Relaxed crystal structures

Sr3CdO (P4/mmm), relaxed in r2SCAN:
{"group": "P4/mmm", "cell": {"a": 5.257, "c": 5.135}, "sites": [["Sr", "1a", 0, 0, 0], ["Sr", "2e", 0, 0.5, 0.5], ["Cd", "1c", 0.5, 0.5, 0], ["O", "1b", 0, 0, 0.5]]}

Sr3CdO (Pm-3m), no spin, relaxed in r2SCAN:
{"group": "Pm-3m", "cell": {"a": 5.221}, "sites": [["Sr", "3c", 0, 0.5, 0.5], ["Cd", "1a", 0, 0, 0], ["O", "1b", 0.5, 0.5, 0.5]]}
